Relaxed structures: amorphous SiO2/HfO2 with an oxide layer of 50% Ba and 50% Mo

Each slab has the added oxide between SiO2 below and HfO2 above. Learned potentials melted, quenched and relaxed it. DFT then relaxed only its middle, for up to 12 steps.

A slab (Ba4Hf24Mo4O112Si24), relaxed in r2SCAN:
168
Lattice="10.5 0 0 0 10.5 0 0 0 30" pbc="T T F"
O 4.412 6.795 5.116
O 7.144 5.593 5.217
O 6.762 8.245 5.255
O 9.366 8.758 5.264
O 7.743 0.365 5.45
O 1.712 7.989 5.446
Si 6.051 6.814 5.631
O 9.973 4.476 5.698
O 1.966 5.513 5.652
Si 2.872 6.86 5.836
Si 7.913 9.271 5.844
O 7.751 3.126 5.995
Si 8.308 4.665 6.021
O 5.55 1.588 6.125
Si 0.274 8.526 6.084
Si 7.18 1.645 6.325
Si 0.908 4.649 6.558
O 0.64 10.018 6.575
O 3.124 0.401 6.676
O 1.903 3.441 7.081
Si 4.538 0.977 7.243
O 5.881 6.712 7.243
O 10.245 7.582 7.283
O 8.402 5.485 7.418
O 3.268 7.054 7.414
Si 1.796 0.036 7.546
O 7.734 9.245 7.493
O 4.245 4.676 7.618
O 7.498 1.3 7.903
O 0.429 5.288 7.99
Si 4.544 6.226 8.001
Si 3.195 3.532 8.092
Si 9.655 6.299 8.068
O 5.365 10.351 8.094
O 4.045 2.17 8.201
O 1.057 1.199 8.441
Si 6.973 10.341 8.452
O 2.264 9.379 8.591
O 2.778 4.021 9.548
O 4.659 6.361 9.583
O 9.279 6.72 9.555
O 7.138 10.156 10.038
Si 0.975 1.293 10.079
Si 2.554 9.451 10.153
O 2.344 0.52 10.618
O 0.88 2.779 10.643
O 4.041 9.008 10.565
O 6.947 6.274 10.692
O 10.235 0.505 10.776
Si 1.931 4.008 10.907
Si 5.416 5.778 10.912
Si 8.422 6.769 10.908
O 1.511 8.497 10.95
O 1.03 5.353 11.078
O 5.381 4.258 11.226
O 8.367 8.293 11.409
Si 7.388 9.543 11.533
Si 4.492 8.405 12.002
O 9.19 5.972 12.086
O 4.748 6.811 12.077
O 2.801 3.836 12.207
O 5.933 9.19 12.214
O 8.283 0.059 12.441
Si 9.893 0.378 12.376
Ba 4.706 2.244 12.421
Si 0.226 5.702 12.422
Si 1.469 8.515 12.569
O 3.115 8.692 12.99
O 0.418 9.707 12.989
O 10.063 1.803 13.127
O 0.965 7.038 13.104
O 0.31 4.463 13.48
Si 0.367 2.894 14.036
O 1.884 2.393 14.289
O 5.267 3.95 14.314
O 5 10.365 14.448
Ba 3.019 5.075 14.506
O 7.791 4.644 15.219
O 2.336 10.422 15.382
O 10.41 2.979 15.595
Mo 3.904 9.681 15.582
O 6.701 2.1 15.707
Mo 6.372 3.809 15.723
O 4.018 7.774 15.796
Hf 1.588 1.871 16.309
O 10.389 0.405 16.357
O 8.707 8.687 16.358
O 3.301 2.948 16.542
O 4.885 5.196 16.576
O 0.855 8.146 17.131
Mo 10.046 9.369 17.154
O 4.382 10.298 17.16
Ba 9.493 4.653 17.401
Mo 4.604 6.82 17.401
O 6.16 7.424 17.612
O 6.923 3.905 17.658
O 2.467 5.762 17.651
O 1.24 3.111 17.988
O 1.978 0.71 18.116
Ba 7.01 1.048 18.123
Hf 3.127 3.946 18.237
O 3.584 7.939 18.51
O 9.487 9.755 18.838
Hf 1.55 7.149 18.994
O 4.728 2.833 19.12
O 4.671 5.604 19.142
Hf 3.26 9.957 19.103
O 10.253 6.331 19.243
O 9.709 2.271 19.305
Hf 6.303 4.309 19.502
O 5.323 9.87 19.511
Hf 1.173 1.835 19.652
O 1.581 9.028 19.714
O 7.631 5.612 19.982
O 2.44 3.308 20.215
O 7.12 2.761 20.359
O 2.881 0.824 20.543
O 2.369 6.326 20.591
O 8.011 8.243 20.846
O 8.001 0.34 20.943
Hf 9.617 9.498 20.901
Hf 4.144 2.337 21.026
Hf 9.223 6.179 20.974
Hf 8.879 2.363 21.084
Hf 4.173 6.188 21.108
Hf 6.393 9.539 21.094
O 0.049 0.907 21.387
O 9.847 4.258 21.441
O 5.038 4.326 21.454
O 5.233 7.814 21.534
O 5.37 0.841 21.637
O 10.437 7.772 21.575
O 3.915 2.551 23.201
O 9.169 2.55 23.177
O 9.168 6.049 23.177
O 3.914 6.051 23.2
O 9.168 9.549 23.177
O 3.914 9.55 23.201
O 1.197 2.543 23.386
O 6.442 2.553 23.385
O 1.196 6.045 23.384
O 6.441 6.05 23.385
O 1.197 9.546 23.387
O 6.44 9.551 23.387
Hf 0.083 0.795 23.665
Hf 5.327 0.801 23.682
Hf 0.083 4.295 23.662
Hf 5.327 4.3 23.683
Hf 0.082 7.796 23.662
Hf 5.327 7.799 23.682
Hf 2.662 2.544 24.784
Hf 7.919 2.55 24.765
Hf 2.661 6.045 24.782
Hf 7.919 6.049 24.764
Hf 2.663 9.544 24.784
Hf 7.918 9.549 24.765
O 9.21 0.799 25.133
O 9.213 4.296 25.133
O 9.212 7.8 25.131
O 1.514 0.794 25.205
O 3.958 0.798 25.157
O 6.771 0.802 25.2
O 1.515 4.295 25.2
O 3.958 4.298 25.158
O 6.773 4.301 25.201
O 1.514 7.794 25.2
O 3.958 7.796 25.157
O 6.773 7.799 25.199

A slab (Ba4Hf24Mo4O112Si24), relaxed in r2SCAN:
168
Lattice="10.5 0 0 0 10.5 0 0 0 30" pbc="T T F"
O 4.008 6.889 5.133
O 0.987 2.714 5.271
O 1.86 5.415 5.26
O 1.375 8.033 5.317
O 0.278 0.039 5.464
O 5.607 4.732 5.503
O 6.736 7.254 5.518
Si 2.464 6.873 5.73
O 9.162 8.438 5.671
Si 5.41 6.345 5.827
O 5.872 1.86 5.854
Si 0.933 4.253 5.893
O 9.908 4.815 5.998
Si 0.179 8.973 5.97
Si 1.073 1.298 6.123
O 6.916 9.828 6.117
O 2.594 0.757 6.344
Si 6.163 3.413 6.321
O 7.766 3.491 6.339
Si 7.649 8.38 6.309
Si 6.219 0.589 6.851
Si 8.824 4.387 7.139
O 2.664 7.051 7.35
O 1.383 4.031 7.422
O 5.21 6.527 7.426
O 4.829 0.07 7.547
O 0.377 8.959 7.569
O 0.527 1.597 7.653
Si 3.307 0.58 7.799
O 5.564 3.476 7.821
O 8.032 5.595 7.819
O 7.77 8.082 7.919
O 7.292 1.156 7.963
Si 3.836 6.4 8.277
O 3.392 2.081 8.421
Si 0.557 3.048 8.401
O 9.531 3.603 8.379
O 3.46 4.846 8.4
Si 4.21 3.451 8.685
O 2.446 10.055 8.761
Si 7.941 6.808 8.895
Si 1.082 9.23 8.993
Si 7.6 1.291 9.553
O 4.069 7.106 9.686
O 1.25 7.798 9.702
O 9.286 6.92 9.77
O 9.131 1.558 9.887
O 1.006 2.489 9.871
O 6.697 6.733 9.95
O 0.279 10.18 10.044
O 6.797 2.492 10.284
O 4.407 3.425 10.321
O 7.237 10.387 10.3
Si 0.271 6.695 10.414
Si 0.074 1.248 10.509
O 0.832 5.239 10.53
Si 5.353 7.294 10.654
O 4.932 0.925 11.145
O 5.4 8.825 11.083
Si 5.453 2.507 11.223
Si 6.039 10.257 11.432
O 4.986 6.504 12.038
O 0.133 7.349 11.968
O 0.233 1.322 12.078
Ba 1.973 3.545 12.097
O 5.542 2.966 12.723
Ba 9.221 9.65 12.655
O 2.444 6.214 12.848
O 8.252 6.034 12.866
O 6.747 10.378 12.857
Si 0.951 6.768 13.236
Si 3.931 6.837 13.196
O 3.628 8.442 13.388
O 0.197 5.558 13.98
O 1.129 8.092 14.199
O 8.586 3.656 14.335
Mo 8.745 5.372 14.341
O 2.105 0.033 14.446
Si 2.516 8.95 14.47
O 3.091 3.591 14.627
O 4.399 6.139 14.583
Ba 6.619 1.755 14.665
O 9.664 0.574 14.927
O 7.508 8.773 15.285
O 7.2 5.816 15.353
Mo 0.757 0.799 15.604
Mo 4.001 4.62 15.66
O 9.35 6.747 15.841
O 3.075 8.51 15.898
O 0.958 2.412 16.134
O 5.366 3.697 16.227
Mo 7.672 7.417 16.303
O 2.958 5.086 16.996
O 5.797 7.157 17.042
O 0.907 10.281 17.017
O 5.666 10.336 17.107
Hf 4.547 8.782 17.226
Ba 1.098 6.982 17.53
O 8.009 7.899 18.011
O 3.003 9.13 18.523
O 7.574 1.789 18.819
O 0.021 4.901 18.789
O 7.668 5.082 18.826
O 2.356 1.619 18.881
O 10.331 1.556 18.921
Hf 6.282 0.207 19.048
O 5.08 1.861 18.955
O 5.133 5.128 19.007
O 0.067 8.753 18.976
O 5.46 8.644 19.123
Hf 1.01 3.212 19.159
Hf 6.438 6.735 19.164
Hf 1.23 10.399 19.207
Hf 6.46 3.463 19.357
O 2.789 6.915 20.079
O 7.943 10.178 20.167
O 2.631 3.65 20.302
Hf 9.179 5.19 20.345
Hf 8.97 1.552 20.397
Hf 3.724 1.705 20.42
Hf 9.274 8.55 20.443
Hf 3.804 8.649 20.426
Hf 3.809 5.282 20.504
O 7.935 6.976 20.477
O 7.947 3.405 20.721
O 2.618 10.341 20.728
O 5.158 0.043 20.805
O 10.458 3.308 20.861
O 10.379 6.824 20.938
O 5.223 6.888 20.926
O 10.411 10.435 20.917
O 5.154 3.4 20.956
O 9.263 1.648 22.548
O 9.266 5.15 22.545
O 9.262 8.658 22.546
O 4.012 1.644 22.56
O 4.012 5.144 22.56
O 4.008 8.651 22.56
O 1.295 5.146 22.747
O 6.54 5.149 22.746
O 6.538 8.649 22.747
O 1.294 1.649 22.751
O 6.54 1.646 22.754
O 1.292 8.65 22.753
Hf 0.18 3.397 23.03
Hf 5.427 3.397 23.04
Hf 0.181 6.898 23.029
Hf 5.426 6.898 23.04
Hf 0.178 10.4 23.033
Hf 5.424 10.397 23.043
Hf 2.764 1.645 24.146
Hf 8.018 1.647 24.136
Hf 2.763 5.143 24.144
Hf 8.017 5.149 24.13
Hf 2.762 8.647 24.146
Hf 8.015 8.649 24.132
O 4.06 3.393 24.516
O 9.311 3.399 24.501
O 4.061 6.896 24.516
O 9.313 6.901 24.498
O 4.06 10.396 24.521
O 9.312 10.4 24.509
O 1.616 3.398 24.567
O 6.871 3.401 24.561
O 1.619 6.895 24.561
O 6.872 6.899 24.56
O 1.616 10.399 24.567
O 6.87 10.396 24.565

A slab (Ba4Hf24Mo4O112Si24), relaxed in r2SCAN:
168
Lattice="10.5 0 0 0 10.5 0 0 0 30" pbc="T T F"
O 7.545 0.778 5.053
O 10.329 0.141 5.17
O 1.851 8.677 5.281
O 4.796 1.503 5.397
O 2.276 0.732 5.547
O 2.401 5.958 5.499
O 6.737 3.185 5.565
Si 8.825 0.057 5.782
Si 6.364 1.635 5.811
O 4.416 7.71 5.783
O 8.548 8.969 5.777
Si 2.773 7.508 5.935
Si 1.202 10.078 5.875
O 6.147 5.694 5.977
O 2.776 3.269 6.057
Si 3.366 1.736 6.164
O 0.393 4.509 6.513
Si 2.027 4.667 6.467
Si 6.69 4.343 6.678
O 9.346 6.672 6.718
Si 5.548 6.995 6.739
Si 8.456 7.984 7.043
O 8.212 4.478 7.221
O 8.913 0.657 7.314
Si 9.656 5.201 7.329
O 6.854 7.806 7.251
O 6.475 1.238 7.393
O 2.497 7.604 7.534
O 0.888 9.844 7.465
O 3.584 1.217 7.68
O 5.593 3.934 7.82
O 2.55 5.073 7.955
O 4.798 6.534 8.099
O 9.142 8.653 8.347
Si 7.773 1.135 8.376
Si 3.217 6.475 8.445
Si 0.05 9.358 8.767
O 10.115 5.268 8.876
O 8.226 2.533 9.06
Si 3.924 1.064 9.229
Si 5.302 3.694 9.402
O 5.122 2.088 9.626
O 7.427 0.19 9.651
O 0.837 8.293 9.707
O 10.283 0.111 9.784
O 4.37 10.101 9.813
O 2.552 1.444 10.023
O 3.933 4.262 10.044
O 3.07 6.822 9.978
O 6.605 4.316 10.148
Si 7.851 3.318 10.455
Si 10.346 5.049 10.464
O 1.363 4.539 10.771
O 9.191 4.037 10.973
Si 7.311 0.628 11.23
O 10.161 6.472 11.212
Si 0.541 7.813 11.243
Si 2.884 4.301 11.296
Si 10.212 0.051 11.401
O 7.191 2.223 11.443
Si 4.591 9.823 11.425
Si 3.292 7.083 11.542
Si 2.432 1.404 11.643
O 4.415 8.232 11.776
O 6.08 10.297 11.855
O 8.746 0.396 11.962
O 0.893 0.993 12.038
O 10.334 9.049 11.984
O 2.852 2.903 12.141
O 1.898 7.641 12.089
O 3.461 0.252 12.174
O 3.476 5.578 12.186
O 9.435 3.044 13.925
O 6.867 4.304 13.897
O 6.681 8.253 14.667
Ba 9.925 0.631 14.825
Mo 8.03 3.424 14.892
Ba 5.128 5.93 14.957
O 0.552 5.65 15.148
O 7.548 1.78 15.396
O 3.696 7.926 16.201
O 8.622 4.347 16.317
Mo 7.249 8.384 16.307
O 3.042 5.1 16.425
O 1.018 3.148 16.547
Mo 1.22 4.917 16.533
O 8.852 9.247 16.452
O 5.827 4.077 16.73
O 7.299 6.722 16.916
O 2.95 0.093 17.074
O 0.184 0.807 17.067
O 1.099 8.575 17.249
O 6.071 9.246 17.235
Mo 2.836 8.854 17.407
O 3.471 2.491 17.661
Ba 5.973 1.304 17.782
Hf 4.232 4.274 17.985
Hf 7.428 4.796 18.017
Hf 1.701 1.68 18.061
O 0.662 5.579 18.095
Hf 9.946 9.798 18.243
O 7.582 3.045 18.945
O 5.736 5.452 18.902
O 3.421 8.63 19.093
O 8.236 10.463 19.103
O 3.17 5.55 19.184
O 1.017 0.166 19.459
O 1.264 3.124 19.48
O 10.069 8.354 19.516
O 8.478 5.303 19.63
O 4.634 3.406 19.883
O 4.758 0.484 20.006
Hf 1.385 5.339 20.129
Hf 4.692 5.444 20.72
O 5.267 7.318 20.739
Hf 8.148 3.654 20.821
O 1.358 7.097 20.836
Ba 7.955 7.408 20.872
Hf 0.968 9.002 20.904
Hf 4.566 9.153 20.851
Hf 8.063 0.469 21.003
O 9.442 1.958 21.035
Hf 4.643 2.038 21.247
O 6.778 1.993 21.262
Hf 0.881 2.47 21.321
O 10.252 4.395 21.423
O 2.71 1.794 21.542
O 2.841 4.788 21.569
O 6.475 4.758 21.57
O 2.81 9.604 21.61
O 6.479 9.744 21.572
O 9.763 9.858 21.633
O 1.132 3.296 23.212
O 4.633 3.295 23.209
O 8.135 3.297 23.207
O 1.125 8.547 23.204
O 4.634 8.545 23.204
O 8.144 8.547 23.204
O 1.132 0.574 23.399
O 4.633 0.571 23.4
O 8.135 0.574 23.396
O 1.13 5.821 23.4
O 4.632 5.82 23.401
O 8.133 5.823 23.396
Hf 2.88 4.706 23.694
Hf 6.383 4.707 23.691
Hf 9.881 4.705 23.692
Hf 2.88 9.96 23.688
Hf 6.386 9.958 23.686
Hf 9.883 9.955 23.689
Hf 1.132 2.04 24.794
Hf 4.633 2.042 24.791
Hf 8.135 2.041 24.789
Hf 1.129 7.294 24.788
Hf 4.633 7.293 24.788
Hf 8.134 7.293 24.787
O 2.882 0.894 25.215
O 6.384 0.893 25.214
O 9.883 0.89 25.217
O 2.883 3.335 25.167
O 6.385 3.335 25.162
O 9.879 3.333 25.165
O 2.881 6.146 25.216
O 6.383 6.145 25.215
O 9.88 6.141 25.216
O 2.879 8.586 25.156
O 6.385 8.585 25.156
O 9.883 8.584 25.167

A slab (Ba4Hf24Mo4O112Si24), relaxed in r2SCAN:
168
Lattice="10.5 0 0 0 10.5 0 0 0 30" pbc="T T F"
O 6.318 6.711 5.138
O 3.939 5.173 5.161
O 8.316 8.392 5.316
O 1.421 1.264 5.392
O 9.181 1.003 5.458
O 1.202 4.577 5.456
O 3.978 0.631 5.593
O 5.67 9.144 5.624
O 0.269 9.429 5.592
O 8.992 4.563 5.654
O 10.44 6.802 5.664
O 6.534 1.057 5.817
Si 5.37 5.598 5.829
Si 6.825 8.054 5.899
Si 0.126 0.5 5.975
O 6.305 4.277 5.986
Si 2.709 4.539 6.048
Si 9.786 8.22 6.023
Si 10.389 5.257 6.137
Si 5.329 0.082 6.267
Si 2.78 1.459 6.261
O 3.137 3.019 6.346
Si 7.97 1.132 6.539
Si 7.769 4.099 6.644
O 8.038 2.604 7.174
O 4.993 6.322 7.23
O 2.613 5.385 7.433
O 7.034 8.044 7.528
O 0.086 0.824 7.588
O 9.595 8.329 7.638
O 8.042 10.459 7.651
O 2.591 0.856 7.762
O 10.423 5.112 7.771
O 5.168 0.045 7.89
O 7.86 4.992 7.994
Si 8.206 8.943 8.217
Si 3.793 6.082 8.273
Si 1.27 0.757 8.689
Si 9.235 4.966 8.863
O 3.331 7.463 8.99
O 4.413 5.116 9.406
Si 5.17 0.334 9.502
O 1.287 9.838 9.477
O 1.23 1.946 9.778
O 9.376 3.652 9.796
O 8.066 8.647 9.771
O 6.666 0.752 9.945
O 9.146 6.2 9.904
O 4.294 1.577 10.111
O 4.722 9.401 10.253
Si 3.756 8.077 10.424
O 9.255 0.197 10.502
Si 5.121 5.37 10.835
O 6.706 5.673 10.851
Si 7.862 0.837 11.022
Si 1.215 9.519 11.065
Si 8.209 6.121 11.231
Si 8.787 9.09 11.173
O 4.51 6.881 11.295
O 2.491 8.527 11.338
Si 1.348 1.956 11.403
Si 9.22 3.416 11.4
O 8.034 2.328 11.616
Si 4.309 2.389 11.582
O 4.872 3.969 11.604
O 10.377 8.732 11.576
O 1.37 0.399 11.895
O 2.711 2.653 11.895
O 0.108 2.829 12
O 8.273 7.559 11.991
O 7.636 10.027 12.04
O 8.864 4.866 12.1
O 5.046 1.519 12.687
Ba 5.553 9.062 13.272
O 3.407 10.267 14.191
Ba 9.649 7.508 14.37
O 7.279 3.355 14.505
O 3.621 6.332 14.549
O 7.324 6.225 14.593
O 8.287 9.695 14.636
O 1.037 1.34 14.655
Mo 2.029 0.017 15.245
Ba 4.962 2.074 15.211
O 0.917 5.703 15.16
O 1.076 9.055 15.356
Mo 7.124 4.745 15.534
Mo 2.521 6.046 15.819
O 5.92 9.962 15.838
O 5.527 4.563 16.201
Mo 7.64 9.817 16.24
Ba 0.167 3.117 16.276
O 2.81 0.761 16.727
O 8.354 0.864 16.826
O 2.773 4.496 16.751
O 8.434 4.525 16.798
O 8.224 8.166 16.795
O 2.536 7.387 17.001
O 7.063 9.749 18.502
O 1.834 2.599 18.557
O 4.389 2.575 18.588
O 9.634 2.696 18.638
O 7.017 6.173 18.621
O 4.353 9.667 18.631
O 7.12 2.684 18.669
O 9.575 6.207 18.656
O 1.841 9.675 18.669
Hf 3.196 4.21 18.819
O 4.069 6.131 18.769
O 9.551 9.679 18.761
Hf 2.99 0.875 18.901
Hf 8.201 4.453 18.931
Hf 8.254 7.909 18.894
Hf 3.124 8.061 18.881
Hf 8.291 0.959 18.977
O 1.533 4.627 19.93
Hf 0.454 2.675 20.137
Hf 5.626 6.179 20.142
O 1.546 7.698 20.093
Hf 0.434 9.649 20.149
Hf 5.697 9.697 20.15
Hf 5.71 2.641 20.173
Hf 0.254 6.167 20.239
O 6.788 7.953 20.342
O 1.557 0.931 20.395
O 6.838 0.897 20.442
O 6.762 4.447 20.419
O 4.281 0.906 20.594
O 9.565 0.98 20.616
O 4.256 4.306 20.598
O 9.515 4.402 20.624
O 9.516 7.917 20.642
O 4.281 7.962 20.617
O 0.178 2.658 22.292
O 5.429 2.659 22.294
O 0.179 6.168 22.289
O 5.429 6.164 22.293
O 0.18 9.665 22.291
O 5.429 9.665 22.293
O 2.901 2.668 22.487
O 8.151 2.669 22.487
O 2.902 6.168 22.488
O 8.15 6.168 22.486
O 2.901 9.667 22.486
O 8.153 9.666 22.487
Hf 4.017 0.917 22.776
Hf 9.267 0.918 22.774
Hf 4.016 4.418 22.78
Hf 9.264 4.419 22.776
Hf 4.016 7.919 22.777
Hf 9.267 7.918 22.774
Hf 1.431 2.665 23.876
Hf 6.681 2.665 23.878
Hf 1.43 6.167 23.875
Hf 6.681 6.167 23.878
Hf 1.431 9.666 23.876
Hf 6.683 9.666 23.877
O 0.137 0.917 24.248
O 5.388 0.918 24.249
O 0.138 4.419 24.245
O 0.137 7.919 24.248
O 5.388 7.921 24.249
O 2.578 0.917 24.3
O 7.829 0.916 24.3
O 2.578 4.417 24.303
O 5.388 4.417 24.251
O 7.829 4.418 24.303
O 2.578 7.917 24.301
O 7.83 7.915 24.302

A slab (Ba4Hf24Mo4O112Si24), relaxed in r2SCAN:
168
Lattice="10.5 0 0 0 10.5 0 0 0 30" pbc="T T F"
O 1.486 5.811 5.047
O 1.448 0.438 5.34
O 2.027 2.975 5.303
O 0.643 8.482 5.403
O 9.312 0.175 5.721
O 3.98 1.221 5.718
O 10.128 4.132 5.799
Si 1.259 4.335 5.76
O 6.756 0.891 5.883
Si 2.407 1.551 6.036
Si 1.515 7.2 5.956
O 5.111 9.277 5.964
Si 0.287 9.986 5.963
O 3.102 7.544 6.169
Si 5.26 0.381 6.289
Si 8.188 0.898 6.695
Si 4.492 8.036 6.847
O 8.543 2.497 7.022
O 7.865 5.227 6.976
O 5.612 6.841 7.043
Si 9.067 4.085 7.055
O 1.867 4.511 7.263
O 0.76 6.857 7.362
O 0.387 9.993 7.586
O 2.063 1.444 7.667
Si 6.961 6.324 7.842
O 5.217 0.581 7.889
O 8.077 10.421 8.041
Si 0.943 5.465 8.183
O 10.018 4.666 8.306
O 7.754 7.709 8.274
O 4.125 8.691 8.304
Si 0.948 0.635 8.587
O 10.247 1.707 8.944
Si 7.734 9.166 9.016
Si 4.861 9.972 8.997
O 6.472 5.442 9.137
O 8.127 3.383 9.57
O 1.61 5.831 9.602
O 6.25 9.415 9.582
O 1.473 0.067 9.98
O 3.866 0.04 10.094
Si 9.428 2.525 10.058
Si 7.138 4.488 10.26
O 8.63 9.075 10.385
O 1.662 8.309 10.699
Si 2.642 9.659 10.813
O 10.479 3.431 10.933
Si 1.502 6.746 10.932
O 8.762 1.503 11.131
O 3.372 3.968 11.126
O 8.101 5.448 11.125
O 4.038 8.427 11.149
O 6.079 3.681 11.214
O 0.061 6.393 11.56
Si 4.665 3.37 11.952
Si 8.25 9.04 11.973
O 1.825 1.878 12.08
Si 9.104 6.155 12.141
O 2.606 6.338 12.074
O 5.82 6.597 12.208
O 6.66 9.312 12.213
Si 0.739 3.011 12.299
O 4.426 1.827 12.429
Mo 5.202 8.137 12.406
O 2.726 10.126 12.432
Si 2.896 4.814 12.493
O 8.605 7.605 12.631
Si 8.91 1.285 12.716
O 9.073 10.185 12.804
Si 2.997 1.163 12.949
O 1.462 4.242 13.039
O 10.069 2.344 13.261
O 4.266 4.339 13.266
O 9.145 5.105 13.415
O 7.674 2.035 13.502
O 4.52 8.239 14.028
Mo 8.268 3.684 14.24
O 2.806 1.246 14.544
O 6.757 4.29 14.629
O 7.543 9.234 14.862
O 2.71 5.715 15.045
Ba 2.183 8.683 15.125
O 9.419 0.704 15.441
O 8.995 3.481 15.794
Mo 8.718 9.769 15.983
O 10.046 8.468 16.22
O 5.095 5.331 16.453
O 3.99 10.138 16.498
Hf 3.171 1.335 16.623
Mo 3.38 5.362 16.607
Ba 5.65 8.191 16.596
O 2.942 3.518 16.792
O 3.13 7.158 17.135
O 1.5 0.695 17.38
O 7.858 6.947 17.436
O 7.67 10.202 17.37
Ba 0.444 3.318 17.582
Ba 7.074 3.62 17.777
O 0.914 5.961 17.769
Hf 9.807 7.186 17.827
O 3.533 1.328 18.81
O 0.927 8.601 18.794
O 3.459 5.339 18.902
O 8.907 1.554 19.005
O 9.039 5.458 19.017
Hf 2.289 6.978 19.138
O 6.203 1.721 19.248
O 8.924 8.462 19.208
O 3.486 8.702 19.177
O 6.332 8.685 19.195
Hf 2.202 10.289 19.166
O 6.236 5.15 19.429
Hf 7.384 0.084 19.458
Hf 7.354 6.867 19.587
O 0.554 3.403 20.154
O 0.683 0.09 20.471
Hf 4.638 1.554 20.525
O 0.664 6.794 20.518
Hf 4.619 5.288 20.591
Hf 9.889 1.808 20.665
Hf 9.991 5.062 20.705
Hf 4.862 8.714 20.695
Hf 10.197 8.704 20.672
O 5.865 6.989 21.016
O 5.925 10.439 20.955
O 3.946 3.406 21.059
O 3.332 6.905 21.052
O 8.681 10.391 21.089
O 3.352 10.452 21.061
O 8.7 3.453 21.191
O 8.659 6.886 21.186
O 4.595 1.672 22.785
O 9.841 1.682 22.773
O 4.598 5.175 22.783
O 9.843 5.179 22.777
O 4.599 8.667 22.788
O 9.846 8.676 22.778
O 2.068 1.667 22.969
O 7.314 1.682 22.977
O 2.068 5.167 22.971
O 7.316 5.184 22.982
O 2.072 8.666 22.976
O 7.316 8.679 22.98
Hf 3.184 3.419 23.263
Hf 8.43 3.432 23.262
Hf 3.186 6.915 23.266
Hf 8.432 6.931 23.266
Hf 3.184 10.418 23.268
Hf 8.429 10.431 23.26
Hf 0.594 1.67 24.357
Hf 5.846 1.677 24.371
Hf 0.596 5.168 24.361
Hf 5.845 5.177 24.373
Hf 0.597 8.668 24.362
Hf 5.847 8.675 24.375
O 4.551 3.427 24.74
O 9.802 3.427 24.733
O 4.548 6.919 24.748
O 9.8 6.925 24.739
O 4.548 10.424 24.747
O 9.799 10.431 24.732
O 1.744 3.416 24.784
O 6.994 3.428 24.793
O 1.741 6.915 24.785
O 6.994 6.931 24.799
O 1.739 10.417 24.785
O 6.991 10.428 24.79
